Relaxed structures from a DFT study of an adlayer of CH3C on Si-terminated C49-TiSi2(021) (axes a < c < b)

They can include metastable forms and reference structures, such as a clean host or a free molecule. Learned potentials proposed many of the starting structures, and made any amorphous part.

A slab (C2H3Si60Ti30), relaxed in rev-vdW-DF2 with the first 50 atoms held:
95
Lattice="11.7086 0 0 -1.6479 11.592 0 0 0 25" pbc="T T F"
Si 1.822 2.099 6
Si 10.859 4.418 6
Si 8.188 6.736 6
Si 5.517 9.055 6
Si 2.845 11.373 6
Si 8.806 2.053 6.371
Si 6.135 4.371 6.371
Si 3.464 6.689 6.371
Si 0.793 9.008 6.371
Si 9.83 11.326 6.371
Ti 7.108 0.096 7.026
Ti 4.437 2.414 7.026
Ti 1.766 4.732 7.026
Ti -0.906 7.051 7.026
Ti 8.132 9.369 7.026
Ti 11.299 2.226 7.299
Ti 8.627 4.544 7.299
Ti 5.956 6.863 7.299
Ti 3.285 9.181 7.299
Ti 0.614 11.499 7.299
Si 9.6 0.269 7.954
Si 6.929 2.587 7.954
Si 4.258 4.906 7.954
Si 1.586 7.224 7.954
Si -1.085 9.543 7.954
Si 4.876 0.222 8.325
Si 2.205 2.541 8.325
Si -0.466 4.859 8.325
Si 8.571 7.177 8.325
Si 5.9 9.496 8.325
Si 0.732 0.844 9.162
Si 9.77 3.162 9.162
Si 7.098 5.481 9.162
Si 4.427 7.799 9.162
Si 1.756 10.117 9.162
Si 7.717 0.797 9.533
Si 5.045 3.115 9.533
Si 2.374 5.434 9.533
Si -0.297 7.752 9.533
Si 8.74 10.07 9.533
Ti 3.347 1.158 10.188
Ti 0.676 3.477 10.188
Ti 9.713 5.795 10.188
Ti 7.042 8.114 10.188
Ti 4.371 10.432 10.188
Ti 10.209 0.97 10.46
Ti 7.538 3.289 10.46
Ti 4.866 5.607 10.46
Ti 2.195 7.926 10.46
Ti -0.476 10.244 10.46
Si 3.168 3.664 11.12
Si 0.499 5.974 11.133
Si 9.539 8.29 11.132
Si 6.875 10.608 11.121
Si 5.834 1.326 11.151
Si 1.149 1.326 11.511
Si 10.186 3.646 11.517
Si 7.518 5.961 11.517
Si 4.845 8.278 11.509
Si 2.17 10.595 11.522
Si 8.714 1.954 12.325
Si 6.05 4.266 12.325
Si 3.375 6.595 12.331
Si 0.707 8.909 12.335
Si 9.751 11.226 12.332
Si 3.889 1.855 12.771
Si 1.253 4.147 12.802
Si 10.301 6.473 12.808
Si 7.626 8.78 12.801
Si 4.983 11.07 12.773
Ti 11.258 2.173 13.338
Ti 8.588 4.499 13.348
Ti 5.909 6.816 13.338
Ti 3.248 9.137 13.384
Ti 0.575 11.455 13.379
Ti 6.461 2.048 13.622
Ti 3.787 4.381 13.605
Ti 1.126 6.682 13.591
Ti 10.151 9.011 13.591
Ti 7.499 11.322 13.607
Si 4.809 0.158 14.262
Si 2.108 2.481 14.361
Si -0.545 4.769 14.354
Si 8.492 7.086 14.353
Si 5.855 9.394 14.358
Si 8.888 2.149 14.638
Si 6.217 4.465 14.639
Si 3.529 6.79 14.657
Si 0.876 9.107 14.667
Si 9.922 11.405 14.657
C 2.127 10.455 15.087
C 2.252 10.527 16.635
H 3.302 10.641 16.945
H 1.684 11.381 17.034
H 1.868 9.615 17.121

A slab (C2H3Si60Ti30), relaxed in rev-vdW-DF2 with the first 50 atoms held:
95
Lattice="11.7086 0 0 -1.6479 11.592 0 0 0 25" pbc="T T F"
Si 1.822 2.099 6
Si 10.859 4.418 6
Si 8.188 6.736 6
Si 5.517 9.055 6
Si 2.845 11.373 6
Si 8.806 2.053 6.371
Si 6.135 4.371 6.371
Si 3.464 6.689 6.371
Si 0.793 9.008 6.371
Si 9.83 11.326 6.371
Ti 7.108 0.096 7.026
Ti 4.437 2.414 7.026
Ti 1.766 4.732 7.026
Ti -0.906 7.051 7.026
Ti 8.132 9.369 7.026
Ti 11.299 2.226 7.299
Ti 8.627 4.544 7.299
Ti 5.956 6.863 7.299
Ti 3.285 9.181 7.299
Ti 0.614 11.499 7.299
Si 9.6 0.269 7.954
Si 6.929 2.587 7.954
Si 4.258 4.906 7.954
Si 1.586 7.224 7.954
Si -1.085 9.543 7.954
Si 4.876 0.222 8.325
Si 2.205 2.541 8.325
Si -0.466 4.859 8.325
Si 8.571 7.177 8.325
Si 5.9 9.496 8.325
Si 0.732 0.844 9.162
Si 9.77 3.162 9.162
Si 7.098 5.481 9.162
Si 4.427 7.799 9.162
Si 1.756 10.117 9.162
Si 7.717 0.797 9.533
Si 5.045 3.115 9.533
Si 2.374 5.434 9.533
Si -0.297 7.752 9.533
Si 8.74 10.07 9.533
Ti 3.347 1.158 10.188
Ti 0.676 3.477 10.188
Ti 9.713 5.795 10.188
Ti 7.042 8.114 10.188
Ti 4.371 10.432 10.188
Ti 10.209 0.97 10.46
Ti 7.538 3.289 10.46
Ti 4.866 5.607 10.46
Ti 2.195 7.926 10.46
Ti -0.476 10.244 10.46
Si 5.84 1.335 11.139
Si 3.171 3.652 11.139
Si 0.499 5.97 11.137
Si 9.539 8.292 11.134
Si 6.864 10.608 11.137
Si 1.15 1.318 11.514
Si 10.183 3.637 11.513
Si 7.514 5.959 11.51
Si 4.839 8.275 11.513
Si 2.167 10.597 11.514
Si 8.71 1.943 12.318
Si 6.046 4.268 12.325
Si 3.369 6.578 12.318
Si 0.679 8.893 12.311
Si 9.733 11.198 12.312
Si 3.924 1.823 12.815
Si 1.254 4.138 12.821
Si 10.292 6.457 12.81
Si 7.615 8.78 12.81
Si 4.944 11.097 12.82
Ti 11.263 2.179 13.341
Ti 8.578 4.492 13.332
Ti 5.911 6.807 13.332
Ti 3.243 9.139 13.341
Ti 0.568 11.446 13.392
Ti 6.462 2.051 13.608
Ti 3.792 4.367 13.608
Ti 1.132 6.679 13.608
Ti 10.136 8.98 13.631
Ti 7.477 11.334 13.608
Si 4.802 0.131 14.377
Si 2.126 2.454 14.377
Si -0.54 4.776 14.37
Si 8.482 7.074 14.361
Si 5.828 9.412 14.37
Si 8.881 2.168 14.629
Si 6.219 4.468 14.639
Si 3.568 6.779 14.629
Si 0.886 9.076 14.638
Si 9.884 11.428 14.639
C -0.365 10.372 15.182
C -0.301 10.442 16.732
H 0.722 10.252 17.101
H -0.58 11.444 17.1
H -0.973 9.707 17.199

A slab (C2H3Si60Ti30), relaxed in rev-vdW-DF2 with the first 50 atoms held:
95
Lattice="11.7086 0 0 -1.6479 11.592 0 0 0 25" pbc="T T F"
Si 1.822 2.099 6
Si 10.859 4.418 6
Si 8.188 6.736 6
Si 5.517 9.055 6
Si 2.845 11.373 6
Si 8.806 2.053 6.371
Si 6.135 4.371 6.371
Si 3.464 6.689 6.371
Si 0.793 9.008 6.371
Si 9.83 11.326 6.371
Ti 7.108 0.096 7.026
Ti 4.437 2.414 7.026
Ti 1.766 4.732 7.026
Ti -0.906 7.051 7.026
Ti 8.132 9.369 7.026
Ti 11.299 2.226 7.299
Ti 8.627 4.544 7.299
Ti 5.956 6.863 7.299
Ti 3.285 9.181 7.299
Ti 0.614 11.499 7.299
Si 9.6 0.269 7.954
Si 6.929 2.587 7.954
Si 4.258 4.906 7.954
Si 1.586 7.224 7.954
Si -1.085 9.543 7.954
Si 4.876 0.222 8.325
Si 2.205 2.541 8.325
Si -0.466 4.859 8.325
Si 8.571 7.177 8.325
Si 5.9 9.496 8.325
Si 0.732 0.844 9.162
Si 9.77 3.162 9.162
Si 7.098 5.481 9.162
Si 4.427 7.799 9.162
Si 1.756 10.117 9.162
Si 7.717 0.797 9.533
Si 5.045 3.115 9.533
Si 2.374 5.434 9.533
Si -0.297 7.752 9.533
Si 8.74 10.07 9.533
Ti 3.347 1.158 10.188
Ti 0.676 3.477 10.188
Ti 9.713 5.795 10.188
Ti 7.042 8.114 10.188
Ti 4.371 10.432 10.188
Ti 10.209 0.97 10.46
Ti 7.538 3.289 10.46
Ti 4.866 5.607 10.46
Ti 2.195 7.926 10.46
Ti -0.476 10.244 10.46
Si 5.841 1.334 11.137
Si 3.169 3.653 11.139
Si 0.499 5.97 11.139
Si 9.536 8.289 11.137
Si 6.868 10.611 11.133
Si 1.143 1.324 11.514
Si 10.188 3.636 11.515
Si 7.512 5.956 11.512
Si 4.842 8.278 11.51
Si 2.168 10.594 11.513
Si 8.71 1.925 12.313
Si 6.038 4.262 12.318
Si 3.374 6.586 12.325
Si 0.698 8.896 12.318
Si 9.717 11.212 12.311
Si 3.921 1.824 12.82
Si 1.252 4.14 12.816
Si 10.291 6.457 12.821
Si 7.621 8.775 12.81
Si 4.943 11.098 12.809
Ti 8.591 4.5 13.339
Ti 5.907 6.811 13.332
Ti 3.24 9.125 13.332
Ti 0.573 11.458 13.339
Ti 11.255 2.17 13.389
Ti 6.455 2.061 13.608
Ti 3.791 4.369 13.608
Ti 1.121 6.686 13.608
Ti 10.169 9 13.61
Ti 7.463 11.298 13.631
Si 4.806 0.14 14.37
Si 2.133 2.448 14.376
Si -0.548 4.772 14.376
Si 8.497 7.096 14.37
Si 5.809 9.392 14.36
Si 8.858 2.157 14.642
Si 6.21 4.487 14.628
Si 3.547 6.786 14.64
Si 0.896 9.099 14.628
Si 9.919 11.397 14.64
C 10.284 1.064 15.19
C 10.348 1.128 16.74
H 10.702 2.119 17.07
H 11.045 0.38 17.158
H 9.365 0.937 17.198

A slab (C10H15Si60Ti30), relaxed in rev-vdW-DF2 with the first 50 atoms held:
115
Lattice="11.7086 0 0 -1.6479 11.592 0 0 0 25" pbc="T T F"
Si 1.822 2.099 6
Si 10.859 4.418 6
Si 8.188 6.736 6
Si 5.517 9.055 6
Si 2.845 11.373 6
Si 8.806 2.053 6.371
Si 6.135 4.371 6.371
Si 3.464 6.689 6.371
Si 0.793 9.008 6.371
Si 9.83 11.326 6.371
Ti 7.108 0.096 7.026
Ti 4.437 2.414 7.026
Ti 1.766 4.732 7.026
Ti -0.906 7.051 7.026
Ti 8.132 9.369 7.026
Ti 11.299 2.226 7.299
Ti 8.627 4.544 7.299
Ti 5.956 6.863 7.299
Ti 3.285 9.181 7.299
Ti 0.614 11.499 7.299
Si 9.6 0.269 7.954
Si 6.929 2.587 7.954
Si 4.258 4.906 7.954
Si 1.586 7.224 7.954
Si -1.085 9.543 7.954
Si 4.876 0.222 8.325
Si 2.205 2.541 8.325
Si -0.466 4.859 8.325
Si 8.571 7.177 8.325
Si 5.9 9.496 8.325
Si 0.732 0.844 9.162
Si 9.77 3.162 9.162
Si 7.098 5.481 9.162
Si 4.427 7.799 9.162
Si 1.756 10.117 9.162
Si 7.717 0.797 9.533
Si 5.045 3.115 9.533
Si 2.374 5.434 9.533
Si -0.297 7.752 9.533
Si 8.74 10.07 9.533
Ti 3.347 1.158 10.188
Ti 0.676 3.477 10.188
Ti 9.713 5.795 10.188
Ti 7.042 8.114 10.188
Ti 4.371 10.432 10.188
Ti 10.209 0.97 10.46
Ti 7.538 3.289 10.46
Ti 4.866 5.607 10.46
Ti 2.195 7.926 10.46
Ti -0.476 10.244 10.46
Si 5.84 1.335 11.126
Si 3.168 3.653 11.127
Si 0.497 5.972 11.126
Si 9.534 8.29 11.127
Si 6.863 10.609 11.127
Si 1.153 1.328 11.505
Si 10.19 3.646 11.505
Si 7.518 5.965 11.505
Si 4.847 8.283 11.505
Si 2.176 10.601 11.505
Si 8.735 1.97 12.325
Si 6.064 4.288 12.325
Si 3.392 6.607 12.326
Si 0.721 8.925 12.324
Si 9.759 11.244 12.326
Si 3.935 1.844 12.736
Si 1.263 4.164 12.736
Si 10.301 6.481 12.736
Si 7.63 8.8 12.736
Si 4.958 11.119 12.736
Ti 11.285 2.214 13.418
Ti 8.614 4.532 13.418
Ti 5.943 6.851 13.418
Ti 3.271 9.169 13.418
Ti 0.6 11.487 13.418
Ti 6.48 2.073 13.582
Ti 3.809 4.391 13.581
Ti 1.137 6.709 13.582
Ti 10.175 9.028 13.581
Ti 7.504 11.346 13.581
Si 4.824 0.187 14.282
Si 2.154 2.507 14.277
Si -0.518 4.824 14.281
Si 8.52 7.143 14.279
Si 5.848 9.462 14.278
Si 8.892 2.161 14.661
Si 6.221 4.481 14.662
Si 3.55 6.799 14.662
Si 0.878 9.116 14.66
Si 9.916 11.437 14.663
C 1.128 1.181 15.084
C 10.164 3.497 15.085
C 7.493 5.817 15.084
C 4.822 8.135 15.084
C 2.149 10.452 15.085
C 1.293 1.224 16.625
C 10.319 3.528 16.627
C 7.654 5.854 16.626
C 4.985 8.175 16.626
C 2.304 10.482 16.627
H 2.314 1.514 16.917
H -0.394 3.89 16.931
H 8.668 6.166 16.923
H 5.996 8.495 16.922
H 3.301 10.838 16.933
H 1.083 0.243 17.085
H 0.608 1.949 17.083
H 10.182 2.526 17.068
H 9.578 4.19 17.093
H 7.466 4.865 17.078
H 6.95 6.558 17.087
H 4.805 7.184 17.079
H 4.276 8.874 17.087
H 2.16 9.48 17.068
H 1.565 11.147 17.093

A slab (C10H15Si60Ti30), relaxed in rev-vdW-DF2 with the first 50 atoms held:
115
Lattice="11.7086 0 0 -1.6479 11.592 0 0 0 25" pbc="T T F"
Si 1.822 2.099 6
Si 10.859 4.418 6
Si 8.188 6.736 6
Si 5.517 9.055 6
Si 2.845 11.373 6
Si 8.806 2.053 6.371
Si 6.135 4.371 6.371
Si 3.464 6.689 6.371
Si 0.793 9.008 6.371
Si 9.83 11.326 6.371
Ti 7.108 0.096 7.026
Ti 4.437 2.414 7.026
Ti 1.766 4.732 7.026
Ti -0.906 7.051 7.026
Ti 8.132 9.369 7.026
Ti 11.299 2.226 7.299
Ti 8.627 4.544 7.299
Ti 5.956 6.863 7.299
Ti 3.285 9.181 7.299
Ti 0.614 11.499 7.299
Si 9.6 0.269 7.954
Si 6.929 2.587 7.954
Si 4.258 4.906 7.954
Si 1.586 7.224 7.954
Si -1.085 9.543 7.954
Si 4.876 0.222 8.325
Si 2.205 2.541 8.325
Si -0.466 4.859 8.325
Si 8.571 7.177 8.325
Si 5.9 9.496 8.325
Si 0.732 0.844 9.162
Si 9.77 3.162 9.162
Si 7.098 5.481 9.162
Si 4.427 7.799 9.162
Si 1.756 10.117 9.162
Si 7.717 0.797 9.533
Si 5.045 3.115 9.533
Si 2.374 5.434 9.533
Si -0.297 7.752 9.533
Si 8.74 10.07 9.533
Ti 3.347 1.158 10.188
Ti 0.676 3.477 10.188
Ti 9.713 5.795 10.188
Ti 7.042 8.114 10.188
Ti 4.371 10.432 10.188
Ti 10.209 0.97 10.46
Ti 7.538 3.289 10.46
Ti 4.866 5.607 10.46
Ti 2.195 7.926 10.46
Ti -0.476 10.244 10.46
Si 5.839 1.335 11.126
Si 3.168 3.653 11.127
Si 0.497 5.972 11.126
Si 9.534 8.29 11.127
Si 6.863 10.609 11.126
Si 1.152 1.328 11.505
Si 10.189 3.646 11.505
Si 7.518 5.964 11.505
Si 4.847 8.283 11.505
Si 2.175 10.601 11.505
Si 8.735 1.969 12.325
Si 6.064 4.288 12.325
Si 3.392 6.606 12.325
Si 0.721 8.925 12.325
Si 9.759 11.243 12.326
Si 3.934 1.845 12.736
Si 1.263 4.163 12.736
Si 10.3 6.481 12.736
Si 7.629 8.8 12.736
Si 4.958 11.118 12.736
Ti 11.285 2.213 13.418
Ti 8.614 4.531 13.418
Ti 5.942 6.85 13.418
Ti 3.271 9.168 13.418
Ti 0.6 11.487 13.418
Ti 6.48 2.072 13.581
Ti 3.809 4.391 13.581
Ti 1.137 6.709 13.581
Ti 10.175 9.028 13.581
Ti 7.503 11.346 13.581
Si 4.824 0.187 14.28
Si 2.152 2.506 14.278
Si -0.519 4.824 14.28
Si 8.518 7.143 14.278
Si 5.847 9.461 14.279
Si 8.891 2.162 14.661
Si 6.22 4.481 14.662
Si 3.549 6.799 14.662
Si 0.877 9.117 14.661
Si 9.915 11.436 14.662
C 1.132 1.175 15.085
C 10.169 3.493 15.085
C 7.498 5.812 15.085
C 4.826 8.13 15.085
C 2.155 10.448 15.085
C 1.305 1.206 16.626
C 10.338 3.519 16.627
C 7.67 5.842 16.626
C 4.997 8.159 16.626
C 2.324 10.476 16.626
H 2.319 1.523 16.915
H -0.365 3.859 16.92
H 8.684 6.158 16.916
H 6.005 8.491 16.918
H 3.333 10.806 16.919
H 1.125 0.214 17.075
H 0.601 1.904 17.098
H 10.182 2.519 17.068
H 9.616 4.196 17.101
H 7.489 4.85 17.075
H 6.966 6.542 17.097
H 4.832 7.162 17.071
H 4.281 8.844 17.099
H 2.159 9.479 17.07
H 1.609 11.161 17.1

A slab (C10H15Si60Ti30), relaxed in rev-vdW-DF2 with the first 50 atoms held:
115
Lattice="11.7086 0 0 -1.6479 11.592 0 0 0 25" pbc="T T F"
Si 1.822 2.099 6
Si 10.859 4.418 6
Si 8.188 6.736 6
Si 5.517 9.055 6
Si 2.845 11.373 6
Si 8.806 2.053 6.371
Si 6.135 4.371 6.371
Si 3.464 6.689 6.371
Si 0.793 9.008 6.371
Si 9.83 11.326 6.371
Ti 7.108 0.096 7.026
Ti 4.437 2.414 7.026
Ti 1.766 4.732 7.026
Ti -0.906 7.051 7.026
Ti 8.132 9.369 7.026
Ti 11.299 2.226 7.299
Ti 8.627 4.544 7.299
Ti 5.956 6.863 7.299
Ti 3.285 9.181 7.299
Ti 0.614 11.499 7.299
Si 9.6 0.269 7.954
Si 6.929 2.587 7.954
Si 4.258 4.906 7.954
Si 1.586 7.224 7.954
Si -1.085 9.543 7.954
Si 4.876 0.222 8.325
Si 2.205 2.541 8.325
Si -0.466 4.859 8.325
Si 8.571 7.177 8.325
Si 5.9 9.496 8.325
Si 0.732 0.844 9.162
Si 9.77 3.162 9.162
Si 7.098 5.481 9.162
Si 4.427 7.799 9.162
Si 1.756 10.117 9.162
Si 7.717 0.797 9.533
Si 5.045 3.115 9.533
Si 2.374 5.434 9.533
Si -0.297 7.752 9.533
Si 8.74 10.07 9.533
Ti 3.347 1.158 10.188
Ti 0.676 3.477 10.188
Ti 9.713 5.795 10.188
Ti 7.042 8.114 10.188
Ti 4.371 10.432 10.188
Ti 10.209 0.97 10.46
Ti 7.538 3.289 10.46
Ti 4.866 5.607 10.46
Ti 2.195 7.926 10.46
Ti -0.476 10.244 10.46
Si 5.842 1.325 11.137
Si 3.172 3.652 11.136
Si 0.498 5.971 11.137
Si 9.527 8.288 11.136
Si 6.874 10.619 11.107
Si 1.154 1.321 11.512
Si 10.185 3.647 11.512
Si 7.515 5.951 11.504
Si 4.84 8.275 11.507
Si 2.164 10.597 11.505
Si 8.719 1.976 12.327
Si 6.032 4.285 12.336
Si 3.388 6.601 12.336
Si 0.723 8.897 12.336
Si 9.765 11.225 12.321
Si 3.934 1.842 12.744
Si 1.229 4.105 12.693
Si 10.306 6.474 12.743
Si 7.605 8.82 12.77
Si 4.991 11.09 12.77
Ti 11.263 2.18 13.431
Ti 8.598 4.535 13.424
Ti 5.965 6.834 13.36
Ti 3.256 9.186 13.361
Ti 0.608 11.469 13.422
Ti 6.466 2.073 13.589
Ti 10.179 9.009 13.588
Ti 7.509 11.35 13.558
Ti 3.694 4.438 13.664
Ti 1.203 6.606 13.656
Si 4.845 0.161 14.27
Si 2.146 2.445 14.274
Si -0.539 4.779 14.251
Si 8.51 7.136 14.274
Si 5.874 9.467 14.365
Si 8.872 2.15 14.669
Si 6.203 4.485 14.667
Si 3.668 6.925 14.718
Si 0.898 9.093 14.668
Si 9.913 11.391 14.657
C 1.036 1.203 15.094
C 10.039 3.571 15.092
C 2.492 5.578 15.129
C 7.4 5.889 15.087
C 2.131 10.468 15.084
H 1.36 4.356 16.508
C 2.111 5.167 16.533
C 1.118 1.253 16.643
C 10.079 3.746 16.632
C 7.418 6.035 16.634
C 2.296 10.509 16.628
H 10.17 4.805 16.919
H 3.244 10.028 16.921
H 1.686 0.394 17.031
H 1.613 2.165 17.012
H 8.396 6.377 17.006
H 6.666 6.775 16.953
H 2.317 11.54 17.013
H 0.116 1.212 17.102
H 10.933 3.212 17.073
H 9.165 3.357 17.113
H 2.974 4.79 17.111
H 7.186 5.085 17.145
H 1.66 5.997 17.106
H 1.483 9.976 17.152

A slab (C10H15Si60Ti30), relaxed in rev-vdW-DF2 with the first 50 atoms held:
115
Lattice="11.7086 0 0 -1.6479 11.592 0 0 0 25" pbc="T T F"
Si 1.822 2.099 6
Si 10.859 4.418 6
Si 8.188 6.736 6
Si 5.517 9.055 6
Si 2.845 11.373 6
Si 8.806 2.053 6.371
Si 6.135 4.371 6.371
Si 3.464 6.689 6.371
Si 0.793 9.008 6.371
Si 9.83 11.326 6.371
Ti 7.108 0.096 7.026
Ti 4.437 2.414 7.026
Ti 1.766 4.732 7.026
Ti -0.906 7.051 7.026
Ti 8.132 9.369 7.026
Ti 11.299 2.226 7.299
Ti 8.627 4.544 7.299
Ti 5.956 6.863 7.299
Ti 3.285 9.181 7.299
Ti 0.614 11.499 7.299
Si 9.6 0.269 7.954
Si 6.929 2.587 7.954
Si 4.258 4.906 7.954
Si 1.586 7.224 7.954
Si -1.085 9.543 7.954
Si 4.876 0.222 8.325
Si 2.205 2.541 8.325
Si -0.466 4.859 8.325
Si 8.571 7.177 8.325
Si 5.9 9.496 8.325
Si 0.732 0.844 9.162
Si 9.77 3.162 9.162
Si 7.098 5.481 9.162
Si 4.427 7.799 9.162
Si 1.756 10.117 9.162
Si 7.717 0.797 9.533
Si 5.045 3.115 9.533
Si 2.374 5.434 9.533
Si -0.297 7.752 9.533
Si 8.74 10.07 9.533
Ti 3.347 1.158 10.188
Ti 0.676 3.477 10.188
Ti 9.713 5.795 10.188
Ti 7.042 8.114 10.188
Ti 4.371 10.432 10.188
Ti 10.209 0.97 10.46
Ti 7.538 3.289 10.46
Ti 4.866 5.607 10.46
Ti 2.195 7.926 10.46
Ti -0.476 10.244 10.46
Si 5.833 1.333 11.137
Si 3.18 3.663 11.107
Si 0.499 5.962 11.136
Si 9.536 8.289 11.137
Si 6.864 10.61 11.136
Si 1.146 1.32 11.507
Si 10.177 3.641 11.504
Si 7.52 5.96 11.512
Si 4.841 8.284 11.512
Si 2.173 10.589 11.505
Si 8.737 1.939 12.335
Si 6.072 4.274 12.328
Si 3.374 6.611 12.321
Si 0.693 8.923 12.336
Si 9.753 11.239 12.337
Si 10.302 6.477 12.743
Si 7.587 8.75 12.691
Si 4.965 11.109 12.744
Si 3.911 1.865 12.77
Si 1.296 4.134 12.77
Ti 11.27 2.23 13.361
Ti 8.623 4.514 13.424
Ti 5.916 6.821 13.43
Ti 3.255 9.171 13.421
Ti 0.622 11.472 13.362
Ti 6.485 2.058 13.589
Ti 3.814 4.394 13.558
Ti 1.121 6.708 13.589
Ti 10.066 9.076 13.656
Ti 7.568 11.238 13.663
Si 8.503 7.095 14.249
Si 4.82 0.182 14.27
Si -0.499 4.793 14.275
Si 5.815 9.422 14.273
Si 2.181 2.511 14.365
Si 8.909 2.135 14.667
Si 6.223 4.45 14.669
Si 3.517 6.78 14.657
Si 0.863 9.123 14.669
Si 10.033 11.56 14.719
C 10.134 3.515 15.087
C 7.466 5.806 15.091
C 4.729 8.16 15.094
C 8.864 10.207 15.129
C 2.05 10.538 15.084
H 7.795 8.925 16.503
C 8.504 9.773 16.531
C 10.277 3.548 16.634
C 7.642 5.872 16.63
C 4.76 8.255 16.643
C 2.074 10.706 16.628
H 3.148 0.007 16.922
H 8.696 6.019 16.91
H 11.061 2.843 16.956
H 10.56 4.544 17.005
H 3.778 8.56 17.036
H 5.499 8.986 17.009
H 3.099 10.828 17.012
H 9.342 3.261 17.144
H 7.299 4.948 17.125
H 7.07 6.706 17.064
H 5.003 7.282 17.099
H 9.384 9.432 17.106
H 8.018 10.58 17.109
H 1.625 9.843 17.151

A slab (C14H21Si60Ti30), relaxed in rev-vdW-DF2 with the first 50 atoms held:
125
Lattice="11.7086 0 0 -1.6479 11.592 0 0 0 25" pbc="T T F"
Si 1.822 2.099 6
Si 10.859 4.418 6
Si 8.188 6.736 6
Si 5.517 9.055 6
Si 2.845 11.373 6
Si 8.806 2.053 6.371
Si 6.135 4.371 6.371
Si 3.464 6.689 6.371
Si 0.793 9.008 6.371
Si 9.83 11.326 6.371
Ti 7.108 0.096 7.026
Ti 4.437 2.414 7.026
Ti 1.766 4.732 7.026
Ti -0.906 7.051 7.026
Ti 8.132 9.369 7.026
Ti 11.299 2.226 7.299
Ti 8.627 4.544 7.299
Ti 5.956 6.863 7.299
Ti 3.285 9.181 7.299
Ti 0.614 11.499 7.299
Si 9.6 0.269 7.954
Si 6.929 2.587 7.954
Si 4.258 4.906 7.954
Si 1.586 7.224 7.954
Si -1.085 9.543 7.954
Si 4.876 0.222 8.325
Si 2.205 2.541 8.325
Si -0.466 4.859 8.325
Si 8.571 7.177 8.325
Si 5.9 9.496 8.325
Si 0.732 0.844 9.162
Si 9.77 3.162 9.162
Si 7.098 5.481 9.162
Si 4.427 7.799 9.162
Si 1.756 10.117 9.162
Si 7.717 0.797 9.533
Si 5.045 3.115 9.533
Si 2.374 5.434 9.533
Si -0.297 7.752 9.533
Si 8.74 10.07 9.533
Ti 3.347 1.158 10.188
Ti 0.676 3.477 10.188
Ti 9.713 5.795 10.188
Ti 7.042 8.114 10.188
Ti 4.371 10.432 10.188
Ti 10.209 0.97 10.46
Ti 7.538 3.289 10.46
Ti 4.866 5.607 10.46
Ti 2.195 7.926 10.46
Ti -0.476 10.244 10.46
Si 5.843 1.337 11.136
Si 3.175 3.653 11.131
Si 0.505 5.97 11.135
Si 9.536 8.291 11.122
Si 6.865 10.613 11.136
Si 1.153 1.31 11.498
Si 10.184 3.643 11.512
Si 7.507 5.951 11.49
Si 4.841 8.274 11.511
Si 2.161 10.601 11.5
Si 8.727 1.972 12.324
Si 6.052 4.276 12.344
Si 3.388 6.59 12.312
Si 0.727 8.906 12.334
Si 9.731 11.241 12.321
Si 3.945 1.853 12.748
Si 1.255 4.11 12.695
Si 10.324 6.49 12.738
Si 7.641 8.814 12.746
Si 4.932 11.081 12.698
Ti 11.329 2.196 13.4
Ti 8.608 4.587 13.403
Ti 5.999 6.845 13.399
Ti 3.259 9.203 13.405
Ti 0.599 11.483 13.415
Ti 1.209 6.617 13.646
Ti 10.184 9.034 13.579
Ti 6.545 1.988 13.666
Ti 3.719 4.431 13.667
Ti 7.403 11.402 13.654
Si -0.504 4.803 14.24
Si 4.812 0.168 14.255
Si 2.165 2.454 14.294
Si 8.561 7.151 14.281
Si 5.862 9.437 14.287
Si 9 2.268 14.638
Si 3.65 6.885 14.616
Si 6.227 4.469 14.684
Si 0.878 9.1 14.676
Si 9.899 11.404 14.653
C 1.049 1.199 15.085
C 7.406 5.922 15.063
C 2.038 10.538 15.081
C 7.863 0.996 15.166
C 10.11 3.647 15.153
C 2.527 5.607 15.157
C 4.755 8.258 15.156
H 1.409 4.348 16.514
H 5.094 11.334 16.52
C 7.479 0.564 16.56
C 1.064 1.247 16.636
C 2.141 5.176 16.551
C 7.441 6.069 16.607
C 2.12 10.699 16.621
C 10.157 3.799 16.688
C 4.735 8.293 16.701
H 3.64 0.159 16.918
H 7.382 7.126 16.909
H 0.051 1.412 17.037
H 1.712 2.044 17.031
H 10.272 4.854 16.983
H 8.37 5.662 17.027
H 3.095 10.372 17.008
H 8.343 0.193 17.142
H 1.417 0.295 17.059
H 7.008 1.379 17.139
H 11.01 3.257 17.12
H 3.006 4.81 17.134
H 6.605 5.537 17.096
H 1.668 5.991 17.129
H 5.187 7.385 17.127
H 3.702 8.342 17.082
H 5.285 9.155 17.109
H 1.348 10.109 17.147
H 9.243 3.412 17.17
